Relaxed structures from a DFT study of a free-standing (001) film of 12 cation layers cut from polar orthorhombic (Pca21) HfO2; polar axis c, 1×2 cell, with 1 × (O²⁻ added on the positive face and O²⁻ taken off on the negative face) per 52 Å² cell

They can include metastable forms, forms that only their symmetry keeps from distorting, and reference structures, such as a clean host or a free molecule. Many lattices were held, and may come from another functional. Learned potentials proposed many of the starting structures, and made any amorphous part.

A film (48 Hf and 96 O atoms), relaxed in r2SCAN+rVV10:
144
Lattice="5.0147 0 0 0 10.4495 0 0 0 44.3" pbc="T T F"
O 2.316 6.071 7.005
O 1.987 9.137 7.002
O 0.124 3.707 7.525
O 4.541 0.787 7.688
Hf 3.008 7.649 7.919
O 4.851 6.97 8.154
Hf 1.008 5.331 8.252
Hf 1.176 10.31 8.321
Hf 3.878 2.524 8.397
O 2.214 1.372 9.227
O 2.589 3.998 9.28
O 2.174 6.629 9.548
O 2.605 9.143 9.479
O 0.242 9.72 10.048
O 4.603 2.003 10.166
O 0.26 4.661 10.196
Hf 3.543 0.146 10.7
Hf 1.359 2.918 10.706
Hf 3.547 5.514 10.801
Hf 1.24 8.042 10.885
O 4.386 7.326 10.962
O 2.26 1.405 11.872
O 2.705 3.984 11.926
O 2.634 9.257 11.99
O 2.11 6.546 12.059
O 4.591 0.644 12.539
O 0.405 3.266 12.589
O 4.459 5.733 12.894
O 0.45 8.542 12.85
Hf 3.678 2.443 13.206
Hf 3.688 7.637 13.201
Hf 1.293 5.046 13.319
Hf 1.316 10.339 13.307
O 2.34 1.276 14.475
O 2.721 3.851 14.479
O 2.279 6.498 14.524
O 2.776 9.11 14.49
O 4.681 1.94 15.037
O 0.418 4.555 15.198
O 4.628 7.209 15.156
O 0.453 9.851 15.194
Hf 3.68 5.434 15.734
Hf 1.372 8.03 15.741
Hf 3.69 0.178 15.757
Hf 1.37 2.786 15.771
O 2.331 1.376 17.008
O 2.754 3.993 17.009
O 2.309 6.608 17.02
O 2.75 9.217 17.021
O 4.662 0.694 17.619
O 0.417 3.275 17.64
O 4.646 5.899 17.629
O 0.41 8.515 17.638
Hf 3.693 2.453 18.277
Hf 1.365 5.062 18.26
Hf 3.694 7.668 18.266
Hf 1.364 10.277 18.266
O 2.314 1.247 19.532
O 2.738 3.861 19.535
O 2.312 6.469 19.536
O 2.741 9.083 19.537
O 4.651 1.946 20.144
O 0.396 4.557 20.135
O 4.653 7.171 20.14
O 0.398 9.784 20.137
Hf 3.686 0.179 20.785
Hf 1.363 2.794 20.782
Hf 3.689 5.406 20.783
Hf 1.364 8.017 20.782
O 2.311 1.381 22.054
O 2.737 3.994 22.052
O 2.313 6.607 22.055
O 2.736 9.219 22.056
O 4.653 0.682 22.655
O 0.395 3.295 22.653
O 4.655 5.908 22.652
O 0.395 8.52 22.653
Hf 3.687 2.446 23.301
Hf 1.363 5.058 23.3
Hf 3.688 7.67 23.302
Hf 1.361 10.282 23.302
O 2.311 1.243 24.576
O 2.738 3.857 24.57
O 2.315 6.466 24.573
O 2.735 9.08 24.574
O 4.653 1.94 25.167
O 0.395 4.556 25.17
O 4.656 7.164 25.168
O 0.392 9.779 25.173
Hf 3.685 0.179 25.821
Hf 1.361 2.791 25.816
Hf 3.688 5.404 25.821
Hf 1.361 8.014 25.818
O 2.304 1.382 27.106
O 2.732 3.995 27.084
O 2.314 6.611 27.09
O 2.734 9.216 27.095
O 4.645 0.681 27.683
O 0.38 3.3 27.664
O 4.649 5.916 27.707
O 0.387 8.512 27.68
Hf 3.691 2.448 28.338
Hf 1.362 5.054 28.329
Hf 3.675 7.674 28.346
Hf 1.349 10.279 28.333
O 2.725 3.851 29.594
O 2.308 6.46 29.608
O 2.709 9.073 29.611
O 2.279 1.241 29.66
O 0.345 9.741 30.137
O 4.65 1.951 30.178
O 0.388 4.545 30.172
O 4.617 7.18 30.288
Hf 3.686 0.18 30.831
Hf 3.685 5.364 30.844
Hf 1.368 2.797 30.89
Hf 1.341 8.039 30.859
O 2.729 4.016 32.081
O 2.285 6.589 32.102
O 2.709 9.242 32.139
O 2.359 1.398 32.312
O 4.756 0.625 32.521
O 0.36 3.405 32.636
O 4.69 5.962 32.841
O 0.437 8.573 32.772
Hf 3.664 7.709 33.208
Hf 3.845 2.355 33.428
Hf 1.437 5.055 33.387
Hf 1.324 10.338 33.527
O 2.787 3.839 34.509
O 0.419 1.568 34.603
O 2.484 6.511 34.683
O 3.384 9.091 34.677
O 2.931 1.357 35.157
O 0.432 4.449 35.338
O 0.893 9.515 35.469
Hf 3.651 5.17 35.94
Hf 1.572 2.763 36.014
Hf 4.46 0.364 36.16
Hf 2.493 8.314 36.24
O 3.711 6.881 36.918
O 2.772 3.914 37.113
O 0.447 1.665 37.209
O 3.279 9.705 37.298

A film (48 Hf and 96 O atoms), relaxed in r2SCAN+rVV10:
144
Lattice="5.0147 0 0 0 10.4495 0 0 0 44.3" pbc="T T F"
O 2.67 3.453 7.016
O 2.999 6.52 7.011
O 4.859 1.085 7.543
O 0.452 8.614 7.703
Hf 1.98 5.032 7.93
O 0.137 4.354 8.166
Hf 3.979 2.715 8.264
Hf 3.813 7.691 8.331
Hf 1.113 10.354 8.407
O 2.779 9.204 9.236
O 2.399 1.382 9.289
O 2.384 6.525 9.489
O 2.815 4.012 9.559
O 4.746 7.105 10.061
O 4.726 2.048 10.209
O 0.389 9.837 10.177
Hf 3.632 0.301 10.715
Hf 1.447 7.978 10.71
Hf 1.442 2.896 10.812
Hf 3.75 5.424 10.896
O 0.604 4.709 10.974
O 2.285 1.366 11.934
O 2.731 9.237 11.88
O 2.356 6.639 11.998
O 2.88 3.927 12.067
O 0.401 8.475 12.548
O 4.585 0.648 12.599
O 0.534 3.114 12.902
O 4.539 5.924 12.862
Hf 1.301 5.02 13.209
Hf 1.312 10.275 13.214
Hf 3.698 2.43 13.327
Hf 3.674 7.723 13.315
O 2.27 1.234 14.485
O 2.711 3.882 14.529
O 2.214 6.494 14.496
O 2.651 9.11 14.482
O 0.311 9.773 15.046
O 4.572 1.94 15.205
O 0.363 4.591 15.165
O 4.536 7.236 15.201
Hf 1.311 2.816 15.74
Hf 3.619 5.414 15.746
Hf 3.621 0.17 15.777
Hf 1.301 8.01 15.763
O 2.237 1.376 17.013
O 2.682 3.991 17.024
O 2.241 6.6 17.024
O 2.661 9.209 17.012
O 4.574 0.658 17.645
O 0.346 3.281 17.634
O 4.581 5.897 17.643
O 0.331 8.525 17.624
Hf 3.626 2.446 18.263
Hf 1.297 5.05 18.269
Hf 3.627 7.661 18.268
Hf 1.299 10.285 18.28
O 2.253 1.245 19.537
O 2.68 3.854 19.537
O 2.25 6.467 19.538
O 2.678 9.081 19.533
O 4.594 1.942 20.137
O 0.339 4.554 20.143
O 4.592 7.17 20.138
O 0.341 9.78 20.147
Hf 3.629 0.179 20.783
Hf 1.304 2.789 20.784
Hf 3.628 5.401 20.782
Hf 1.305 8.012 20.785
O 2.254 1.377 22.054
O 2.679 3.99 22.052
O 2.255 6.602 22.054
O 2.68 9.214 22.052
O 4.596 0.678 22.652
O 0.338 3.29 22.654
O 4.596 5.904 22.65
O 0.34 8.514 22.655
Hf 3.629 2.442 23.3
Hf 1.304 5.054 23.298
Hf 3.629 7.666 23.299
Hf 1.304 10.278 23.299
O 2.253 1.239 24.573
O 2.68 3.853 24.567
O 2.257 6.463 24.569
O 2.679 9.077 24.569
O 4.595 1.937 25.165
O 0.338 4.553 25.167
O 4.597 7.161 25.166
O 0.336 9.776 25.169
Hf 3.628 0.175 25.816
Hf 1.304 2.787 25.813
Hf 3.63 5.4 25.817
Hf 1.304 8.01 25.813
O 2.249 1.378 27.1
O 2.677 3.99 27.079
O 2.258 6.606 27.084
O 2.678 9.211 27.089
O 4.59 0.676 27.678
O 0.325 3.295 27.659
O 4.592 5.91 27.702
O 0.332 8.507 27.674
Hf 3.636 2.443 28.332
Hf 1.307 5.049 28.323
Hf 3.621 7.67 28.339
Hf 1.295 10.275 28.327
O 2.672 3.846 29.588
O 2.254 6.456 29.6
O 2.657 9.068 29.603
O 2.226 1.236 29.652
O 0.293 9.736 30.13
O 4.597 1.946 30.171
O 0.336 4.54 30.167
O 4.564 7.175 30.279
Hf 3.634 0.175 30.823
Hf 3.632 5.359 30.836
Hf 1.316 2.791 30.883
Hf 1.288 8.033 30.851
O 2.679 4.009 32.073
O 2.235 6.583 32.093
O 2.659 9.236 32.13
O 2.309 1.392 32.304
O 4.706 0.619 32.512
O 0.311 3.398 32.629
O 4.64 5.956 32.833
O 0.386 8.567 32.762
Hf 3.614 7.703 33.199
Hf 3.796 2.348 33.42
Hf 1.387 5.049 33.379
Hf 1.274 10.331 33.517
O 2.74 3.834 34.5
O 0.373 1.562 34.594
O 2.434 6.506 34.673
O 3.335 9.086 34.667
O 2.885 1.353 35.149
O 0.386 4.443 35.329
O 0.845 9.508 35.458
Hf 3.604 5.165 35.929
Hf 1.526 2.758 36.005
Hf 4.414 0.359 36.151
Hf 2.446 8.309 36.23
O 3.667 6.877 36.904
O 2.727 3.909 37.103
O 0.403 1.659 37.199
O 3.233 9.7 37.289

A film (48 Hf and 96 O atoms), relaxed in r2SCAN+rVV10:
144
Lattice="5.0147 0 0 0 10.4495 0 0 0 44.1" pbc="T T F"
O 2.311 6.061 6.999
O 1.977 9.124 6.997
O 0.128 3.69 7.525
O 4.532 0.771 7.689
Hf 3.004 7.639 7.914
Hf 1.006 5.32 8.248
O 4.844 6.955 8.153
Hf 1.173 10.299 8.317
Hf 3.875 2.513 8.393
O 2.209 1.363 9.222
O 2.589 3.99 9.274
O 2.171 6.62 9.542
O 2.604 9.134 9.473
O 0.241 9.711 10.046
O 4.599 1.995 10.163
O 0.261 4.654 10.194
Hf 3.541 0.137 10.694
Hf 1.357 2.91 10.701
Hf 3.545 5.506 10.796
Hf 1.239 8.033 10.881
O 4.384 7.317 10.959
O 2.258 1.396 11.865
O 2.705 3.975 11.919
O 2.633 9.249 11.983
O 2.109 6.536 12.053
O 4.59 0.635 12.533
O 0.406 3.257 12.584
O 0.451 8.533 12.846
O 4.457 5.724 12.89
Hf 3.678 2.435 13.199
Hf 3.688 7.629 13.194
Hf 1.292 5.038 13.313
Hf 1.316 10.332 13.3
O 2.34 1.269 14.467
O 2.722 3.844 14.471
O 2.279 6.491 14.515
O 2.777 9.104 14.48
O 4.681 1.935 15.03
O 0.42 4.549 15.192
O 4.628 7.203 15.151
O 0.455 9.845 15.187
Hf 3.691 0.172 15.748
Hf 3.681 5.427 15.725
Hf 1.374 8.024 15.732
Hf 1.371 2.779 15.763
O 2.333 1.369 16.997
O 2.757 3.987 16.998
O 2.311 6.601 17.009
O 2.752 9.21 17.009
O 4.663 0.687 17.61
O 0.421 3.268 17.632
O 4.647 5.892 17.621
O 0.414 8.508 17.629
Hf 1.368 5.057 18.248
Hf 3.695 2.447 18.265
Hf 3.696 7.662 18.254
Hf 1.367 10.272 18.254
O 2.317 1.243 19.517
O 2.742 3.858 19.522
O 2.316 6.466 19.522
O 2.745 9.079 19.522
O 4.654 1.943 20.131
O 0.402 4.554 20.123
O 4.656 7.168 20.129
O 0.404 9.782 20.126
Hf 3.691 0.175 20.77
Hf 1.367 2.791 20.768
Hf 3.693 5.402 20.769
Hf 1.369 8.013 20.767
O 2.316 1.377 22.036
O 2.743 3.99 22.039
O 2.318 6.602 22.038
O 2.742 9.214 22.037
O 4.656 0.678 22.64
O 0.402 3.291 22.637
O 4.659 5.903 22.64
O 0.402 8.515 22.637
Hf 3.692 2.443 23.283
Hf 1.368 5.055 23.285
Hf 3.693 7.667 23.283
Hf 1.367 10.28 23.283
O 2.317 1.243 24.553
O 2.743 3.853 24.557
O 2.32 6.465 24.552
O 2.743 9.079 24.55
O 4.66 1.943 25.152
O 0.402 4.552 25.155
O 4.659 7.164 25.155
O 0.401 9.778 25.152
Hf 3.692 0.179 25.797
Hf 1.367 2.789 25.804
Hf 3.693 5.4 25.8
Hf 1.371 8.013 25.796
O 2.318 1.38 27.068
O 2.743 3.992 27.078
O 2.32 6.6 27.065
O 2.744 9.216 27.065
O 4.658 0.686 27.662
O 0.402 3.295 27.679
O 4.663 5.898 27.675
O 0.404 8.515 27.659
Hf 3.693 2.444 28.321
Hf 1.374 5.055 28.325
Hf 3.695 7.668 28.308
Hf 1.36 10.283 28.308
O 2.309 1.248 29.583
O 2.748 3.849 29.604
O 2.328 6.469 29.572
O 2.742 9.084 29.577
O 4.659 1.952 30.191
O 0.431 4.555 30.234
O 4.672 7.154 30.164
O 0.381 9.78 30.157
Hf 3.663 0.18 30.842
Hf 3.713 5.404 30.816
Hf 1.371 8.039 30.808
Hf 1.372 2.761 30.859
O 2.307 1.386 32.099
O 2.77 3.995 32.125
O 2.35 6.608 32.06
O 2.711 9.222 32.117
O 4.65 0.705 32.647
O 0.368 8.499 32.634
O 4.676 5.893 32.72
O 0.419 3.322 32.847
Hf 1.442 5.114 33.26
Hf 3.687 2.397 33.394
Hf 3.706 7.689 33.367
Hf 1.245 10.22 33.428
O 2.306 6.49 34.533
O 2.264 1.199 34.55
O 2.68 9.044 34.607
O 2.643 3.912 34.736
O 4.639 1.835 35.163
O 4.731 7.075 35.228
O 0.25 9.708 35.258
Hf 1.308 2.689 35.815
Hf 3.627 5.525 35.88
Hf 3.415 0.175 35.964
Hf 1.552 7.986 35.991
O 0.244 4.379 36.151
O 2.461 1.719 37.017
O 2.461 6.495 37.073
O 2.49 9.32 37.103

A film (48 Hf and 96 O atoms), relaxed in r2SCAN+rVV10:
144
Lattice="5.0147 0 0 0 10.4495 0 0 0 44.1" pbc="T T F"
O 2.699 3.454 7.003
O 3.03 6.519 6.998
O 4.888 1.087 7.527
O 0.479 8.615 7.687
Hf 2.008 5.032 7.917
O 0.166 4.353 8.153
Hf 4.007 2.715 8.25
Hf 3.841 7.692 8.317
Hf 1.14 10.355 8.392
O 2.805 9.205 9.222
O 2.426 1.383 9.276
O 2.842 4.014 9.545
O 2.41 6.527 9.475
O 4.773 7.106 10.047
O 4.753 2.049 10.196
O 0.415 9.838 10.162
Hf 3.658 0.304 10.702
Hf 1.474 7.98 10.696
Hf 1.469 2.899 10.798
Hf 3.776 5.427 10.883
O 0.629 4.711 10.961
O 2.31 1.368 11.921
O 2.757 9.239 11.866
O 2.381 6.642 11.985
O 2.906 3.93 12.055
O 0.425 8.478 12.534
O 4.609 0.651 12.586
O 4.565 5.928 12.848
O 0.559 3.116 12.891
Hf 1.326 5.023 13.196
Hf 1.337 10.278 13.2
Hf 3.722 2.433 13.314
Hf 3.698 7.726 13.301
O 2.294 1.238 14.472
O 2.736 3.886 14.517
O 2.238 6.498 14.482
O 2.675 9.113 14.468
O 0.335 9.777 15.032
O 4.595 1.944 15.194
O 0.387 4.596 15.153
O 4.56 7.24 15.188
Hf 1.335 2.821 15.727
Hf 3.642 5.418 15.734
Hf 1.324 8.015 15.749
Hf 3.644 0.174 15.764
O 2.259 1.38 17
O 2.705 3.995 17.011
O 2.263 6.604 17.011
O 2.683 9.213 16.999
O 4.595 0.662 17.634
O 0.369 3.285 17.622
O 4.602 5.902 17.632
O 0.353 8.53 17.611
Hf 3.648 2.451 18.25
Hf 1.319 5.056 18.256
Hf 3.648 7.666 18.256
Hf 1.32 10.29 18.267
O 2.274 1.252 19.523
O 2.7 3.86 19.524
O 2.27 6.473 19.525
O 2.699 9.086 19.52
O 4.613 1.948 20.125
O 0.36 4.561 20.131
O 4.612 7.176 20.127
O 0.362 9.786 20.134
Hf 3.649 0.185 20.77
Hf 1.324 2.795 20.77
Hf 3.647 5.407 20.769
Hf 1.325 8.018 20.772
O 2.274 1.382 22.039
O 2.699 3.996 22.039
O 2.274 6.607 22.04
O 2.7 9.22 22.04
O 4.615 0.684 22.64
O 0.358 3.295 22.641
O 4.614 5.909 22.64
O 0.359 8.519 22.642
Hf 3.648 2.448 23.286
Hf 1.323 5.06 23.286
Hf 3.648 7.673 23.287
Hf 1.323 10.284 23.286
O 2.274 1.245 24.554
O 2.698 3.859 24.553
O 2.274 6.472 24.554
O 2.698 9.083 24.56
O 4.614 1.944 25.156
O 0.357 4.557 25.157
O 4.616 7.171 25.154
O 0.356 9.782 25.157
Hf 3.647 0.18 25.804
Hf 1.325 2.791 25.799
Hf 3.647 5.407 25.8
Hf 1.323 8.018 25.804
O 2.275 1.38 27.07
O 2.7 3.993 27.067
O 2.274 6.609 27.068
O 2.698 9.221 27.083
O 4.618 0.681 27.675
O 0.359 3.292 27.666
O 4.612 5.914 27.669
O 0.357 8.521 27.677
Hf 3.65 2.445 28.314
Hf 1.318 5.06 28.311
Hf 3.647 7.675 28.322
Hf 1.32 10.281 28.329
O 2.279 1.244 29.577
O 2.7 3.861 29.576
O 2.27 6.477 29.578
O 2.701 9.081 29.611
O 4.612 1.937 30.196
O 0.347 4.555 30.161
O 4.619 7.181 30.194
O 0.363 9.783 30.219
Hf 3.642 0.176 30.845
Hf 1.333 2.797 30.808
Hf 3.633 5.411 30.825
Hf 1.334 8.008 30.856
O 2.283 1.384 32.08
O 2.689 4 32.099
O 2.281 6.609 32.091
O 2.71 9.229 32.155
O 0.36 3.291 32.646
O 4.622 5.916 32.657
O 4.621 0.671 32.751
O 0.4 8.518 32.782
Hf 3.667 2.491 33.305
Hf 1.239 5.009 33.402
Hf 3.68 7.647 33.354
Hf 1.326 10.297 33.396
O 2.34 1.306 34.524
O 2.281 6.442 34.533
O 2.7 3.855 34.592
O 2.781 9.107 34.714
O 4.748 1.961 35.224
O 4.652 7.095 35.18
O 0.296 4.542 35.288
O 0.438 9.767 35.419
Hf 3.675 0.36 35.74
Hf 1.376 7.889 35.71
Hf 3.462 5.405 35.944
Hf 1.593 2.785 35.986
O 2.509 1.233 37.028
O 2.478 6.978 36.997
O 2.559 4.097 37.102

A film (48 Hf and 96 O atoms), relaxed in r2SCAN+rVV10:
144
Lattice="5.0147 0 0 0 10.4495 0 0 0 44.1" pbc="T T F"
O 3.036 1.305 6.995
O 2.705 8.69 6.998
O 4.893 6.322 7.522
O 0.483 3.402 7.684
Hf 2.014 10.268 7.913
Hf 4.012 7.95 8.246
O 0.172 9.587 8.151
Hf 3.845 2.479 8.314
Hf 1.143 5.141 8.39
O 2.809 3.992 9.22
O 2.43 6.618 9.273
O 2.414 1.312 9.472
O 2.847 9.249 9.542
O 4.777 1.891 10.043
O 0.418 4.623 10.16
O 4.758 7.282 10.192
Hf 1.477 2.765 10.693
Hf 3.662 5.538 10.699
Hf 1.473 8.134 10.795
Hf 3.78 0.212 10.88
O 0.634 9.946 10.958
O 2.76 4.025 11.864
O 2.314 6.603 11.918
O 2.385 1.427 11.982
O 2.909 9.164 12.052
O 0.429 3.262 12.532
O 4.613 5.885 12.583
O 4.568 0.713 12.845
O 0.561 8.351 12.888
Hf 1.34 5.062 13.198
Hf 1.329 10.256 13.193
Hf 3.702 2.51 13.299
Hf 3.725 7.667 13.312
O 2.241 1.282 14.479
O 2.678 3.897 14.466
O 2.297 6.472 14.47
O 2.739 9.119 14.515
O 0.337 4.561 15.03
O 4.563 2.024 15.186
O 4.598 7.177 15.191
O 0.39 9.829 15.15
Hf 3.645 0.202 15.732
Hf 1.327 2.798 15.747
Hf 1.338 8.054 15.725
Hf 3.647 5.407 15.762
O 2.266 1.387 17.008
O 2.685 3.996 16.996
O 2.261 6.613 16.998
O 2.708 9.228 17.009
O 4.605 0.686 17.629
O 0.355 3.313 17.609
O 4.597 5.896 17.632
O 0.371 8.518 17.62
Hf 3.65 7.683 18.248
Hf 3.651 2.449 18.253
Hf 1.323 5.073 18.265
Hf 1.321 10.288 18.254
O 2.273 1.256 19.523
O 2.701 3.869 19.517
O 2.276 6.484 19.521
O 2.703 9.092 19.523
O 4.614 1.959 20.125
O 0.364 4.568 20.132
O 4.616 7.181 20.123
O 0.362 9.793 20.129
Hf 3.65 0.19 20.768
Hf 1.328 2.8 20.77
Hf 3.651 5.417 20.768
Hf 1.326 8.028 20.769
O 2.276 1.39 22.038
O 2.702 4.002 22.035
O 2.276 6.615 22.037
O 2.701 9.228 22.04
O 4.618 0.692 22.637
O 0.362 3.302 22.639
O 4.616 5.917 22.638
O 0.36 8.528 22.639
Hf 3.651 2.455 23.284
Hf 1.326 5.068 23.282
Hf 3.65 7.681 23.285
Hf 1.325 10.292 23.285
O 2.277 1.253 24.552
O 2.7 3.867 24.55
O 2.274 6.48 24.553
O 2.7 9.09 24.559
O 4.616 1.951 25.155
O 0.358 4.565 25.151
O 4.617 7.179 25.152
O 0.359 9.789 25.155
Hf 3.65 0.187 25.801
Hf 1.327 2.801 25.796
Hf 3.649 5.415 25.797
Hf 1.324 8.026 25.804
O 2.276 1.387 27.066
O 2.7 4.003 27.065
O 2.274 6.616 27.069
O 2.7 9.228 27.079
O 4.619 0.685 27.676
O 0.36 3.303 27.658
O 4.614 5.922 27.662
O 0.358 8.531 27.68
Hf 3.652 2.455 28.309
Hf 1.317 5.069 28.309
Hf 3.649 7.68 28.321
Hf 1.331 10.291 28.326
O 2.285 1.255 29.573
O 2.698 3.871 29.578
O 2.266 6.484 29.584
O 2.705 9.085 29.605
O 4.628 1.941 30.165
O 0.338 4.566 30.158
O 4.617 7.188 30.191
O 0.389 9.791 30.235
Hf 3.67 0.19 30.817
Hf 1.328 2.825 30.809
Hf 3.62 5.415 30.843
Hf 1.329 7.997 30.86
O 2.307 1.393 32.061
O 2.668 4.007 32.118
O 2.264 6.621 32.1
O 2.728 9.23 32.126
O 0.325 3.286 32.635
O 4.608 5.941 32.648
O 4.634 0.679 32.721
O 0.376 8.558 32.849
Hf 1.4 10.35 33.261
Hf 3.663 2.474 33.368
Hf 1.203 5.006 33.43
Hf 3.645 7.632 33.396
O 2.264 1.276 34.534
O 2.638 3.83 34.609
O 2.222 6.434 34.553
O 2.599 9.148 34.739
O 4.69 1.859 35.23
O 4.598 7.07 35.165
O 0.207 4.493 35.26
Hf 1.266 7.925 35.82
Hf 3.585 0.311 35.883
Hf 1.51 2.772 35.992
Hf 3.373 5.41 35.966
O 0.198 9.611 36.163
O 2.42 6.955 37.019
O 2.418 1.281 37.074
O 2.448 4.106 37.105
